Relaxed point defects in K2SiPtTe4 (I4/mcm)

Each is one defect in a periodic cell, named by the atoms that it adds and removes. Nearby atoms may have rearranged, and its site needn't be the most stable one. Unless it was free, the lattice is the bulk crystal's, which may come from another functional.

One interstitial Pt atom (K16Pt9Si8Te32, charge +2), loosely relaxed in r2SCAN+rVV10:
65
Lattice="-8.2648 -8.2648 0 8.2648 -8.2648 0 0 0 14.6206" pbc="T T T"
Te -2.808 -9.622 1.836
Te -5.438 -7.023 1.805
Te -1.263 -13.651 1.869
Te 1.34 -11.075 1.906
Te 5.462 -9.565 1.913
Te 2.858 -7.01 1.869
Pt -2.74 -6.933 1.851
Te -1.112 -5.083 1.867
Te 1.464 -2.716 1.91
Si 0.037 -12.379 3.64
Si -4.043 -8.214 3.637
K -0.011 -16.477 3.68
Si 4.116 -8.297 3.654
K 0.022 -8.234 3.661
K -4.13 -4.156 3.676
K 4.181 -4.2 3.668
Si 0.19 -3.942 3.755
Te -5.402 -9.566 5.328
Te 1.3 -13.677 5.401
Te -1.282 -11.119 5.38
Te 2.806 -9.602 5.371
Te 5.393 -7.019 5.419
Te 1.324 -5.409 5.431
Te -1.269 -2.786 5.425
Te -2.841 -6.994 5.475
K -4.083 -12.4 7.305
Pt 0.016 -12.393 7.306
K 4.13 -12.393 7.337
Pt -4.14 -8.326 7.288
K 0.011 -8.32 7.333
Pt 4.101 -8.322 7.293
K -8.23 -8.229 7.304
Pt 0.011 -4.133 7.318
Te 1.314 -13.696 9.208
Te -1.292 -11.119 9.197
Te -5.469 -9.63 9.151
Te 2.823 -9.602 9.2
Te -2.856 -7.036 9.217
Te 5.416 -7.03 9.187
Te 1.284 -5.46 9.214
Te -1.292 -2.862 9.204
Si 0.022 -12.394 10.94
Si -4.164 -8.363 10.898
Si 4.134 -8.32 10.938
K 8.232 -8.268 10.911
K 4.165 -4.221 10.903
Si 0.027 -4.128 10.944
K -0.021 -8.27 10.969
K -4.108 -4.183 10.962
Te -5.443 -7.062 12.648
Te 1.398 -2.801 12.616
Te -1.248 -13.675 12.706
Te 1.311 -11.104 12.692
Te -2.878 -9.657 12.658
Te 5.421 -9.604 12.699
Te 2.845 -7.039 12.693
Te -1.215 -5.348 12.775
Pt -4.28 -8.486 14.531
K 8.174 -8.304 14.542
K 4.118 -4.265 14.549
Pt 0.043 -12.373 14.616
K 4.046 -12.39 14.566
K 0.008 -8.32 14.559
Pt 4.125 -8.34 14.606
Pt 0.149 -3.966 14.58

One interstitial Pt atom (K16Pt9Si8Te32, charge +1, atomic moments summing to 0.7 μB), relaxed in r2SCAN+rVV10:
65
Lattice="-8.2648 -8.2648 0 8.2648 -8.2648 0 0 0 14.6206" pbc="T T T"
Te -2.812 -9.649 1.84
Te -5.471 -7.011 1.812
Pt -2.747 -6.951 1.84
Te -1.258 -13.673 1.869
Te 1.321 -11.09 1.909
Te 5.438 -9.566 1.912
Te 2.848 -6.999 1.873
Te -1.115 -5.086 1.866
Te 1.462 -2.723 1.913
Si 0.027 -12.395 3.645
Si -4.026 -8.188 3.62
K -0.017 -16.488 3.67
Si 4.12 -8.281 3.654
K 0.004 -8.225 3.655
K -4.129 -4.158 3.671
K 4.185 -4.192 3.664
Si 0.188 -3.963 3.751
Te -5.389 -9.542 5.32
Te 1.304 -13.693 5.401
Te -1.282 -11.108 5.378
Te 2.809 -9.595 5.367
Te 5.406 -7.005 5.419
Te 1.344 -5.411 5.436
Te -1.259 -2.792 5.428
Te -2.839 -6.984 5.49
K -4.083 -12.388 7.299
Pt 0.012 -12.4 7.295
Pt -4.15 -8.317 7.301
K 0.016 -8.314 7.325
Pt 4.107 -8.319 7.288
K -8.217 -8.248 7.299
K -4.138 -4.139 7.329
Pt 0.015 -4.14 7.321
Te 1.301 -13.699 9.21
Te -1.282 -11.122 9.195
Te -5.471 -9.641 9.165
Te 2.828 -9.611 9.193
Te -2.854 -7.03 9.221
Te 5.415 -7.029 9.189
Te 1.294 -5.464 9.216
Te -1.296 -2.865 9.202
Si 0.014 -12.399 10.95
Si -4.166 -8.358 10.903
Si 4.129 -8.324 10.937
K 8.229 -8.272 10.916
K 4.166 -4.212 10.905
Si 0.037 -4.121 10.941
K -0.02 -8.273 10.965
K -4.105 -4.182 10.964
Te 1.403 -2.786 12.608
Te -1.264 -13.694 12.705
Te 1.31 -11.102 12.692
Te -2.874 -9.641 12.665
Te 5.415 -9.602 12.705
Te -5.447 -7.054 12.651
Te 2.839 -7.026 12.681
Te -1.205 -5.35 12.768
Pt -4.273 -8.465 14.54
Pt 0.036 -12.385 14.604
K 4.05 -12.4 14.573
K 0.008 -8.319 14.575
Pt 4.129 -8.309 14.601
K 8.182 -8.31 14.559
K 4.116 -4.252 14.556
Pt 0.17 -3.983 14.573

Te in place of one K atom (K15Pt8Si8Te33, charge +1), relaxed in r2SCAN+rVV10:
64
Lattice="-8.2648 -8.2648 0 8.2648 -8.2648 0 0 0 14.6206" pbc="T T T"
K -0.015 -16.511 0.374
Te -1.371 -13.647 1.817
Te 5.389 -9.599 1.846
Te -5.412 -6.921 1.825
Te 1.315 -2.859 1.835
Te 1.262 -11.078 1.903
Te -2.828 -9.539 1.926
Te 2.801 -6.996 1.874
Te -1.288 -5.45 1.878
Si -0.12 -12.368 3.56
K 4.109 -12.405 3.58
Si 4.091 -8.338 3.564
Si -4.139 -8.168 3.58
Si 0.06 -4.153 3.563
K 4.1 -4.128 3.583
K -0.02 -8.247 3.662
Te 8.207 -8.236 4.808
Te 1.169 -13.738 5.3
Te -5.502 -9.477 5.303
Te 5.438 -7.029 5.312
Te -1.254 -2.801 5.293
Te -1.35 -11.113 5.391
Te 2.84 -9.582 5.385
Te -2.905 -6.933 5.424
Te 1.3 -5.398 5.401
Pt -0.057 -12.489 7.255
K 4.104 -12.401 7.304
K -0.017 -8.254 7.269
Pt 4.22 -8.305 7.258
Pt -4.244 -8.244 7.277
K 4.131 -4.141 7.308
Pt 0.011 -4.042 7.254
K 0.031 -0.036 7.961
Te -1.271 -11.121 9.141
Te 2.862 -9.539 9.14
Te 1.304 -13.669 9.208
Te -5.397 -9.622 9.213
Te -2.872 -7.011 9.173
Te 5.414 -6.968 9.22
Te 1.258 -5.399 9.152
Te -1.342 -2.874 9.195
Si 0.005 -12.369 10.945
K -0.007 -8.286 10.922
Si -0.022 -4.146 10.943
K 4.121 -12.405 10.958
Si -4.118 -8.306 10.958
Si 4.118 -8.28 10.952
K 4.128 -4.147 10.961
K -0.011 -0.017 11.212
Te -1.291 -13.662 12.68
Te 1.302 -11.087 12.689
Te -2.823 -9.582 12.708
Te 5.396 -9.565 12.714
Te -5.405 -6.998 12.689
Te 2.802 -6.975 12.662
Te -1.311 -5.463 12.663
Te 1.273 -2.873 12.7
K 4.133 -12.393 14.571
Pt -0.032 -12.339 14.585
Pt -4.089 -8.255 14.601
K -0.019 -8.275 14.582
Pt 4.07 -8.286 14.58
Pt 0.001 -4.188 14.578
K 4.104 -4.13 14.567

Te in place of one K atom (K15Pt8Si8Te33, charge +3), loosely relaxed in r2SCAN+rVV10:
64
Lattice="-8.2648 -8.2648 0 8.2648 -8.2648 0 0 0 14.6206" pbc="T T T"
Pt 0.02 -12.554 0.018
Pt -4.295 -8.301 0.012
K -0.001 -8.265 0
Pt 4.272 -8.224 0.012
Pt -0.035 -3.968 0.013
Te -1.258 -13.813 1.949
Te 1.286 -11.151 1.894
Te -2.881 -9.54 1.902
Te -5.541 -7.013 1.942
Te 2.878 -6.971 1.877
Te -1.279 -5.38 1.875
Te 5.531 -9.508 1.952
Te 1.265 -2.736 1.963
Si 0.003 -12.419 3.647
Si 4.138 -8.245 3.65
Te 0.022 -0.045 3.649
K 0.004 -8.26 3.653
Si -4.13 -8.243 3.655
K -4.135 -4.134 3.652
Si 0.004 -4.147 3.652
K 4.142 -4.142 3.656
Te -5.526 -9.514 5.346
Te -1.259 -2.726 5.329
Te 1.261 -13.805 5.353
Te -1.279 -11.159 5.406
Te 2.876 -9.54 5.399
Te -2.875 -6.967 5.43
Te 5.546 -7.01 5.361
Te 1.284 -5.385 5.43
Pt -0.016 -12.555 7.289
K 4.115 -12.4 7.337
K 0.006 -8.267 7.297
Pt 4.287 -8.295 7.285
Pt -4.277 -8.223 7.288
K 4.136 -4.141 7.337
Pt 0.032 -3.967 7.281
K 0.004 -16.504 7.36
Te 1.331 -13.742 9.235
Te -1.225 -11.159 9.152
Te -5.469 -9.578 9.201
Te 2.897 -9.503 9.158
Te -2.882 -7.035 9.192
Te 5.476 -6.947 9.227
Te 1.23 -5.357 9.182
Te -1.315 -2.779 9.2
K -4.137 -12.388 10.963
Si -0.002 -12.448 10.957
K 4.135 -12.387 10.966
Si -4.193 -8.273 10.966
K -0.002 -8.281 10.965
Si 4.185 -8.273 10.958
Si -0.002 -4.051 10.964
K -0.003 -0.007 10.964
Te -1.326 -13.737 12.689
Te 5.464 -9.578 12.719
Te 2.875 -7.033 12.73
Te -5.486 -6.944 12.696
Te -1.239 -5.36 12.74
Te 1.317 -2.776 12.722
Te 1.217 -11.16 12.763
Te -2.899 -9.505 12.761
K -0.012 -16.513 14.568
K -4.112 -12.406 14.585
K 4.128 -12.396 14.583

Te in place of one K atom (K15Pt8Si8Te33, charge -1), loosely relaxed in r2SCAN+rVV10:
64
Lattice="-8.2648 -8.2648 0 8.2648 -8.2648 0 0 0 14.6206" pbc="T T T"
Pt 4.1 -8.303 0.028
K -0.005 -8.213 -0.001
K 0.105 -0.125 0.119
Pt 0.055 -12.58 0.21
Te -5.202 -6.909 1.59
Te -2.736 -9.613 1.811
Te 1.338 -2.94 1.847
Te 5.426 -9.545 1.938
Te 2.87 -6.958 1.914
Te -1.301 -5.432 1.888
Te 1.306 -11.129 2.025
Te -1.144 -13.841 2.215
Si -4.11 -8.216 3.434
Te 0.258 -15.963 3.465
Si 0.016 -4.135 3.623
K -4.122 -12.388 3.679
K 0.007 -8.241 3.652
Si 4.153 -8.247 3.687
K -4.14 -4.152 3.653
Si 0.064 -12.288 3.909
Te -5.575 -9.443 5.12
Te -2.883 -6.986 5.288
Te -1.271 -2.82 5.345
Te 2.813 -9.563 5.387
Te 1.289 -5.418 5.401
Te -1.356 -10.975 5.54
Te 5.312 -6.959 5.524
Te 1.359 -13.47 5.687
K -0.047 -16.41 7.034
Pt -4.248 -8.275 7.118
K 0.047 -8.257 7.318
K -4.025 -4.059 7.316
Pt -0.033 -4.143 7.274
K 4.093 -4.101 7.325
Pt 3.989 -8.265 7.357
Pt -0.043 -12.206 7.501
Te -5.516 -9.574 9.042
Te -2.883 -7.041 9.045
Te 5.371 -7.017 9.248
Te 1.258 -5.442 9.2
Te -1.296 -2.826 9.179
Te 1.222 -13.612 9.341
Te 2.768 -9.631 9.281
Te -1.404 -11.066 9.424
Si -4.13 -8.373 10.797
Si -0.038 -4.144 10.935
K -0.007 -8.261 10.965
Si 4.092 -8.322 10.989
K 4.055 -4.221 10.957
K -4.145 -4.15 10.963
K -0.011 -0.022 10.951
Si -0.085 -12.4 11.134
Te -2.794 -9.692 12.506
Te -5.336 -7.063 12.589
Te 5.414 -9.575 12.744
Te 2.803 -7.011 12.723
Te -1.346 -5.457 12.655
Te 1.278 -2.892 12.695
Te -1.285 -13.807 12.878
Te 1.223 -11.155 12.913
Pt -3.924 -8.321 14.433
K 4.203 -12.302 14.604
Pt 0.011 -4.22 14.585
K 4.148 -4.174 14.583

Te in place of one K atom (K15Pt8Si8Te33, charge -3), loosely relaxed in r2SCAN+rVV10:
64
Lattice="-8.2648 -8.2648 0 8.2648 -8.2648 0 0 0 14.6206" pbc="T T T"
Pt 0.054 -12.346 0.012
Pt -4.051 -8.303 -0.001
Pt 4.064 -8.216 0.021
Te -5.379 -6.974 1.839
Te -1.205 -13.75 1.855
Te 1.316 -11.038 1.943
Te -2.799 -9.615 1.934
Te 5.435 -9.449 1.92
Te 2.737 -6.952 1.922
Te -1.342 -5.468 1.9
Te 1.28 -2.911 1.884
K -8.227 -8.285 3.41
K 4.112 -12.36 3.635
Si -0.098 -12.336 3.619
Si -4.096 -8.208 3.606
Si 0.051 -4.222 3.625
K 4.15 -4.197 3.631
K -0.045 -8.257 3.662
Si 3.991 -8.348 3.651
Te 1.195 -13.646 5.384
Te -1.378 -11.057 5.424
Te 2.68 -9.606 5.444
Te -5.399 -9.508 5.365
Te 5.348 -7.071 5.392
Te -2.849 -6.926 5.416
Te 1.308 -5.503 5.432
Te -1.245 -2.884 5.362
Pt -0.064 -12.356 7.317
K 4.08 -12.381 7.308
K -0.071 -8.26 7.301
Pt 4.021 -8.314 7.313
Pt -4.115 -8.238 7.31
K 8.225 -8.244 7.31
Pt 0.012 -4.193 7.3
K 4.145 -4.21 7.315
Te 2.679 -9.625 9.137
Te -1.372 -11.043 9.169
Te -5.401 -9.54 9.214
Te -2.811 -6.919 9.197
Te 1.323 -5.498 9.188
Te -1.226 -2.872 9.222
Te 1.217 -13.639 9.256
Te 5.347 -7.12 9.275
Si -0.089 -12.303 10.995
K 4.132 -12.307 10.979
Si 4.016 -8.456 11.013
K -0.024 -8.278 10.956
Si -4.079 -8.24 10.962
Si 0.063 -4.199 10.974
K 4.155 -4.199 10.981
K -8.199 -8.278 11.172
Te -1.187 -13.726 12.75
Te 1.315 -11.04 12.716
Te -2.815 -9.612 12.692
Te -5.352 -7.001 12.72
Te 2.761 -6.982 12.686
Te -1.342 -5.464 12.67
Te 1.283 -2.899 12.731
Te 5.542 -9.416 12.82
K 4.188 -12.259 14.615
K -0.017 -8.259 14.607
Te 8.088 -8.338 14.601
Pt -0.026 -4.218 14.606
K 4.17 -4.24 14.612

Te in place of one K atom (K15Pt8Si8Te33, charge +2, atomic moments summing to 0.7 μB), loosely relaxed in r2SCAN+rVV10:
64
Lattice="-8.2648 -8.2648 0 8.2648 -8.2648 0 0 0 14.6206" pbc="T T T"
Pt 0.018 -12.509 0.049
Pt -4.343 -8.312 0.118
Te 5.336 -9.627 1.741
Te 2.839 -6.944 1.833
Te -1.288 -5.425 1.834
Te 1.288 -11.144 1.933
Te 1.323 -2.813 1.947
Te -1.218 -13.793 1.979
Te -2.88 -9.545 1.96
Te -5.631 -7.119 2.101
Si 4.132 -8.316 3.514
K -4.145 -4.183 3.629
Si 0.023 -4.204 3.605
Te -0.006 -0.166 3.635
Si 0.035 -12.42 3.707
K -0.007 -8.253 3.654
K 4.179 -4.192 3.667
Si -4.123 -8.32 3.776
Te 5.628 -7.127 5.214
Te -1.246 -2.73 5.236
Te 2.889 -9.546 5.325
Te -1.291 -11.129 5.418
Te 1.279 -5.41 5.424
Te 1.314 -13.669 5.485
Te -5.361 -9.637 5.52
Te -2.841 -6.954 5.472
Pt 4.333 -8.318 7.181
Pt 0.033 -3.94 7.236
K -4.059 -12.463 7.343
K -0.051 -8.281 7.307
K -8.096 -8.228 7.294
K -4.095 -4.114 7.334
Pt -0.008 -12.405 7.361
Pt -4.133 -8.239 7.391
Te 2.876 -9.463 9.05
Te 5.53 -6.951 9.119
Te 1.226 -5.331 9.139
Te -1.289 -11.093 9.247
Te -1.293 -2.726 9.157
Te 1.314 -13.664 9.272
Te -5.393 -9.542 9.287
Te -2.86 -6.95 9.316
Si 4.155 -8.211 10.838
Si -0.013 -4.03 10.922
K -0.009 -16.501 10.959
K -4.114 -12.368 10.966
Si -0.025 -12.403 11.007
K 4.088 -12.339 10.964
K -0.003 -8.273 10.964
Si -4.175 -8.22 11.068
Te 5.36 -9.536 12.624
Te 2.83 -6.942 12.583
Te -1.322 -13.725 12.734
Te -1.267 -5.332 12.696
Te 1.296 -2.776 12.701
Te 1.225 -11.119 12.79
Te -5.542 -6.961 12.793
Te -2.9 -9.466 12.866
Pt 4.1 -8.226 14.514
K -4.097 -12.422 14.596
K 0.046 -8.259 14.616
K 8.135 -8.331 14.614
K -4.206 -4.226 14.583
Pt -0.023 -4.006 14.611

Te in place of one K atom (K15Pt8Si8Te33, charge -2, atomic moments summing to 0.6 μB), loosely relaxed in r2SCAN+rVV10:
64
Lattice="-8.2648 -8.2648 0 8.2648 -8.2648 0 0 0 14.6206" pbc="T T T"
K 4.098 -4.163 0.019
Pt -0.019 -4.226 0.091
Te -1.251 -13.706 1.811
Te 5.434 -9.457 1.837
Te 1.326 -11.092 1.913
Te -2.815 -9.614 1.925
Te -5.331 -6.978 1.868
Te 2.754 -6.971 1.906
Te -1.33 -5.523 1.964
Te 1.305 -2.975 2.018
K -8.224 -8.302 3.385
Si -0.019 -12.428 3.597
Si 4.034 -8.352 3.618
Si -4.085 -8.239 3.635
K -4.105 -4.104 3.637
K -0.016 -8.298 3.668
Si 0.043 -4.29 3.716
K 4.142 -4.229 3.664
Te 1.255 -13.715 5.378
Te -1.325 -11.145 5.353
Te 2.733 -9.621 5.405
Te -5.408 -9.548 5.369
Te 5.381 -7.068 5.362
Te -2.816 -6.956 5.421
Te -1.244 -2.904 5.408
Te 1.287 -5.529 5.547
Pt -0.026 -12.405 7.277
K 4.135 -12.362 7.303
Pt -4.113 -8.259 7.292
K -0.054 -8.29 7.305
Pt 4.053 -8.304 7.275
K 8.221 -8.27 7.292
K 4.112 -4.177 7.312
Pt -0.004 -4.164 7.391
Te -1.338 -11.081 9.135
Te 2.721 -9.571 9.143
Te 1.263 -13.661 9.223
Te -5.412 -9.506 9.221
Te 5.323 -7.028 9.223
Te -2.811 -6.943 9.184
Te 1.297 -5.436 9.293
Te -1.26 -2.805 9.269
Si -0.044 -12.316 10.939
K 4.133 -12.354 10.967
K -0.046 -8.256 10.951
Si 3.982 -8.313 10.964
Si -4.08 -8.224 10.969
Si 0.021 -4.098 11.05
K 4.089 -4.097 10.981
K -0.014 -16.456 11.14
Te -1.295 -13.603 12.677
Te 1.307 -11.049 12.678
Te -2.807 -9.599 12.687
Te 5.372 -9.47 12.695
Te -5.353 -6.965 12.711
Te 2.722 -6.915 12.679
Te -1.333 -5.421 12.736
Te 1.201 -2.761 12.901
Te 0.002 -0.332 14.516
Pt 0.022 -12.333 14.587
K 4.165 -12.318 14.612
Pt -4.039 -8.28 14.602
K -0.041 -8.269 14.618
Pt 4.038 -8.212 14.583

Te in place of one Si atom (K16Pt8Si7Te33, charge +1, atomic moments summing to 0.7 μB), loosely relaxed in r2SCAN+rVV10:
64
Lattice="-8.2648 -8.2648 0 8.2648 -8.2648 0 0 0 14.6206" pbc="T T T"
Te -1.562 -13.77 1.405
Te 1.289 -11.136 1.806
Te 5.413 -9.596 1.918
Te -2.87 -9.539 1.89
Te -5.45 -6.96 1.94
Te 2.818 -7.025 1.889
Te -1.282 -5.425 1.891
Te 1.277 -2.842 1.926
K 4.123 -4.157 3.607
Te 0.004 -12.783 3.651
Si -4.136 -8.274 3.667
K 0.002 -8.276 3.653
Si 4.138 -8.275 3.652
K -4.119 -4.158 3.696
Si 0.001 -4.156 3.66
K 0 -0.011 3.653
Te -5.419 -9.606 5.388
Te 2.857 -9.548 5.415
Te -2.805 -7.016 5.418
Te 5.457 -6.951 5.37
Te 1.296 -5.433 5.416
Te -1.283 -2.831 5.381
Te -1.282 -11.142 5.499
Te 1.564 -13.774 5.905
Pt -4.113 -8.307 7.294
K 0.057 -8.202 7.348
Pt 4.178 -8.238 7.303
K 4.1 -4.171 7.324
Pt 0.012 -4.117 7.3
K -0.013 -0.076 7.34
Pt 0.002 -12.354 7.42
K -3.925 -4.037 7.372
Te -1.341 -11.002 9.245
Te -5.429 -9.545 9.206
Te 2.88 -9.524 9.19
Te -2.857 -6.982 9.217
Te 5.455 -6.948 9.225
Te 1.297 -5.403 9.226
Te -1.253 -2.817 9.213
Te 1.317 -13.635 9.314
K 0 -16.519 10.964
Si 0.001 -12.267 10.964
Si -4.159 -8.25 10.97
Si 4.157 -8.252 10.967
K -0.001 -8.21 10.963
K -4.096 -4.103 10.966
Si 0.001 -4.118 10.969
K 4.101 -4.1 10.958
Te -1.315 -13.632 12.616
Te 1.343 -11.003 12.682
Te 5.438 -9.554 12.719
Te -2.872 -9.529 12.737
Te 2.85 -6.971 12.709
Te -5.465 -6.937 12.7
Te -1.304 -5.412 12.701
Te 1.265 -2.809 12.714
Pt 0.001 -12.351 14.51
Pt 4.114 -8.306 14.619
Pt -4.179 -8.233 14.61
K -0.054 -8.2 14.577
K -4.097 -4.169 14.598
Pt -0.01 -4.116 14.612
K 3.928 -4.036 14.554
K 0.013 -0.072 14.585

Te in place of one Pt atom (K16Pt7Si8Te33, charge -2), loosely relaxed in r2SCAN+rVV10:
64
Lattice="-8.2648 -8.2648 0 8.2648 -8.2648 0 0 0 14.6206" pbc="T T T"
K 3.765 -12.223 0.024
K 0.139 -8.565 0.036
Pt -4.119 -8.281 -0.001
Pt 4.126 -8.257 0
Te -2.816 -9.555 1.928
Te 5.446 -9.525 1.92
Te -5.407 -6.963 1.882
Te 2.856 -6.945 1.904
Te -1.294 -5.413 1.883
Te 1.291 -2.828 1.896
Te -1.347 -13.702 2.26
Te 1.629 -10.758 2.416
Si -0.001 -4.124 3.644
Si 0.138 -12.245 3.724
Si 4.107 -8.271 3.693
K -8.24 -8.248 3.67
Si -4.127 -8.245 3.656
K -0.027 -8.159 3.72
K -4.045 -4.162 3.709
K 4.101 -4.102 3.688
Te 1.357 -13.661 5.445
Te -1.294 -11.027 5.435
Te 2.815 -9.569 5.421
Te -5.438 -9.536 5.399
Te -2.851 -6.956 5.434
Te 5.418 -6.959 5.418
Te 1.29 -5.407 5.422
Te -1.294 -2.808 5.389
K -0.066 -16.452 7.277
Pt -0.005 -12.388 7.296
K 4.077 -12.32 7.34
Pt -4.139 -8.259 7.313
K 0.048 -8.314 7.342
Pt 4.128 -8.261 7.311
K 4.169 -4.188 7.285
Pt -0.018 -4.116 7.301
Te 1.257 -13.732 9.194
Te -1.359 -11.136 9.169
Te -5.431 -9.566 9.185
Te 2.829 -9.551 9.206
Te -2.844 -6.97 9.221
Te 5.438 -6.949 9.2
Te 1.258 -5.413 9.222
Te -1.311 -2.84 9.205
Si -0.16 -12.527 10.922
K -0.039 -8.241 10.935
Si 4.149 -8.246 10.93
K 4.032 -4.103 10.904
K 0.026 -0.09 10.905
Si -4.137 -8.289 10.959
K -4.136 -4.144 10.952
Si -0.024 -4.117 10.989
Te -1.649 -14.034 12.207
Te 1.308 -11.036 12.366
Te -2.841 -9.584 12.715
Te 5.396 -9.574 12.722
Te -5.431 -6.995 12.708
Te 2.805 -6.99 12.699
Te -1.324 -5.422 12.725
Te 1.285 -2.828 12.738
K -0.175 -16.156 14.591
K -3.835 -12.544 14.586
Te -0.075 -12.327 14.616
Pt -0.009 -4.125 14.614

Te in place of one Pt atom (K16Pt7Si8Te33, charge -1, atomic moments summing to 0.6 μB), relaxed in r2SCAN+rVV10:
64
Lattice="-8.2648 -8.2648 0 8.2648 -8.2648 0 0 0 14.6206" pbc="T T T"
K 3.949 -12.285 0.005
K 0.073 -8.409 0.009
Pt 4.124 -8.258 -0.001
Pt -0.009 -4.123 0.001
Te -2.836 -9.538 1.922
Te 5.424 -9.543 1.923
Te -5.413 -6.96 1.89
Te 2.839 -6.961 1.902
Te -1.298 -5.416 1.888
Te 1.294 -2.827 1.901
Te -1.401 -13.78 2.218
Te 1.53 -10.845 2.275
Si -0.002 -4.127 3.645
Si 0.072 -12.313 3.687
K -8.237 -8.279 3.682
Si 4.098 -8.274 3.682
Si -4.132 -8.238 3.666
K -0.024 -8.177 3.71
K -4.08 -4.149 3.698
K 4.086 -4.102 3.688
Te 1.321 -13.668 5.43
Te -1.303 -11.062 5.412
Te 2.815 -9.562 5.43
Te -5.439 -9.546 5.398
Te 5.416 -6.96 5.395
Te -2.845 -6.948 5.431
Te 1.283 -5.407 5.423
Te -1.3 -2.825 5.391
K -0.041 -16.48 7.289
Pt -0.008 -12.386 7.301
K 4.09 -12.344 7.326
Pt -4.138 -8.259 7.302
K 0.029 -8.298 7.327
Pt 4.128 -8.259 7.31
K 4.161 -4.17 7.296
Pt -0.016 -4.118 7.31
Te 1.269 -13.702 9.21
Te -1.332 -11.119 9.188
Te -5.424 -9.556 9.189
Te 2.835 -9.55 9.227
Te -2.852 -6.979 9.222
Te 5.434 -6.953 9.191
Te 1.27 -5.414 9.222
Te -1.31 -2.832 9.203
Si -0.094 -12.459 10.948
K -0.039 -8.224 10.936
Si 4.152 -8.239 10.943
K -4.107 -4.147 10.939
K 4.052 -4.103 10.916
K 0.011 -0.061 10.917
Si -4.142 -8.282 10.968
Si -0.022 -4.115 10.976
Te -1.56 -13.929 12.348
Te 1.381 -10.985 12.407
Te -2.846 -9.576 12.724
Te 5.41 -9.556 12.72
Te -5.448 -6.978 12.704
Te 2.822 -6.971 12.699
Te -1.316 -5.415 12.722
Te 1.277 -2.829 12.733
K -0.109 -16.343 14.609
K -3.989 -12.472 14.613
Te -0.026 -12.374 14.618
Pt -4.133 -8.263 14.611

K in place of one Te atom (K17Pt8Si8Te31, charge +1), loosely relaxed in r2SCAN+rVV10:
64
Lattice="-8.2648 -8.2648 0 8.2648 -8.2648 0 0 0 14.6206" pbc="T T T"
Pt 4.061 -8.323 0.029
Pt -4.089 -8.228 0.009
Pt -0.207 -12.621 0.418
K 1.964 -10.398 1.844
Te -1.747 -14.151 1.929
Te 5.331 -9.664 1.948
Te -2.784 -9.516 1.926
Te 2.727 -7.049 1.927
Te -5.38 -6.923 1.896
Te -1.245 -5.364 1.901
Te 1.336 -2.797 1.878
Si -0.142 -12.575 3.018
Si 4.107 -8.269 3.705
Si -4.092 -8.213 3.678
Si 0.059 -4.075 3.655
K 4.097 -4.112 3.656
K 0.022 -0.035 3.655
K -0.107 -8.054 3.795
K -3.963 -4.243 3.782
Te -1.181 -11.16 5.039
Te 1.237 -13.606 5.085
Te 2.799 -9.579 5.421
Te -5.405 -9.53 5.388
Te 5.399 -6.981 5.442
Te 1.338 -5.36 5.424
Te -1.249 -2.799 5.402
Te -2.842 -6.962 5.501
Pt 0.049 -12.351 7.116
K 0.081 -16.416 7.274
K 4.087 -12.396 7.33
K -4.013 -12.31 7.27
Pt -4.143 -8.273 7.349
K -0.001 -8.282 7.339
Pt 4.109 -8.282 7.33
Pt 0.037 -4.087 7.311
Te -1.211 -11.112 9.149
Te 1.281 -13.611 9.19
Te -5.432 -9.573 9.233
Te 5.425 -6.983 9.209
Te 1.347 -5.404 9.198
Te -1.284 -2.786 9.176
Te 2.837 -9.563 9.25
Te -2.838 -6.98 9.26
Si 0.046 -4.07 10.89
K -0.005 -16.491 10.957
K -4.081 -12.396 10.954
K 4.083 -12.365 10.979
Si -4.137 -8.287 10.979
K 0.022 -8.325 10.98
Si 4.144 -8.263 10.975
Si 0.011 -12.366 11.067
Te -1.243 -5.362 12.627
Te -2.844 -9.566 12.739
Te -5.426 -6.98 12.712
Te 2.83 -6.99 12.726
Te 1.31 -2.816 12.688
Te -1.308 -13.687 12.821
Te 5.403 -9.556 12.757
Te 1.171 -11.218 13.193
K -0.202 -8.014 14.512
K -3.898 -4.319 14.509
Pt 0.028 -4.097 14.595
K 4.085 -4.119 14.617
K 0.023 -0.046 14.614

K in place of one Te atom (K17Pt8Si8Te31, charge +3), loosely relaxed in r2SCAN+rVV10:
64
Lattice="-8.2648 -8.2648 0 8.2648 -8.2648 0 0 0 14.6206" pbc="T T T"
Pt -0.168 -12.64 0.031
Te 2.687 -7.088 1.828
Te 1.298 -2.823 1.833
Te -1.495 -13.912 1.901
Te 5.319 -9.682 1.859
Te -2.766 -9.503 1.889
Te -5.398 -6.889 1.867
Te -1.27 -5.378 1.876
K 1.23 -11.15 2.625
Si 4.094 -8.274 3.52
Si -4.071 -8.176 3.636
Si 0.031 -4.087 3.625
K 3.975 -4.023 3.553
K 0.049 -0.148 3.567
K -0.094 -8.022 3.765
K -3.941 -4.217 3.751
Si -0.933 -13.42 4.331
Te 5.36 -6.795 5.244
Te -5.377 -9.485 5.349
Te 1.276 -13.828 5.405
Te -1.345 -11.175 5.353
Te 2.923 -9.462 5.42
Te 1.326 -5.347 5.405
Te -1.258 -2.79 5.386
Te -2.821 -6.932 5.461
Pt 0.075 -12.37 7.278
K -4.196 -12.272 7.318
K -8.205 -8.311 7.323
Pt -4.104 -8.241 7.317
Pt 4.33 -8.189 7.289
K 0.031 -8.131 7.341
Pt 0.043 -4.065 7.294
K -4.007 -4.106 7.352
Te -1.195 -11.033 9.141
Te 2.96 -9.459 9.098
Te 1.378 -13.637 9.187
Te -5.405 -9.536 9.185
Te -2.804 -6.95 9.229
Te 5.523 -6.905 9.241
Te 1.332 -5.384 9.192
Te -1.258 -2.787 9.187
Si 0.041 -12.36 10.881
K 4.159 -12.353 10.949
K -4.157 -12.307 10.926
K -8.173 -8.297 10.945
Si -4.114 -8.258 10.94
Si 4.191 -8.227 10.936
Si 0.039 -4.082 10.917
K 0.038 -8.262 10.955
Te -1.288 -13.663 12.614
Te -1.271 -5.392 12.617
Te -2.843 -9.531 12.716
Te 5.438 -9.531 12.697
Te -5.395 -6.96 12.686
Te 2.864 -6.964 12.66
Te 1.31 -2.827 12.7
Te 1.162 -11.241 12.966
K -0.144 -8.052 14.491
K -3.93 -4.262 14.485
Pt 4.061 -8.33 14.573
Pt -4.066 -8.183 14.608
Pt -0.002 -4.122 14.569
K 4.082 -4.086 14.573
K 0.043 -0.044 14.579
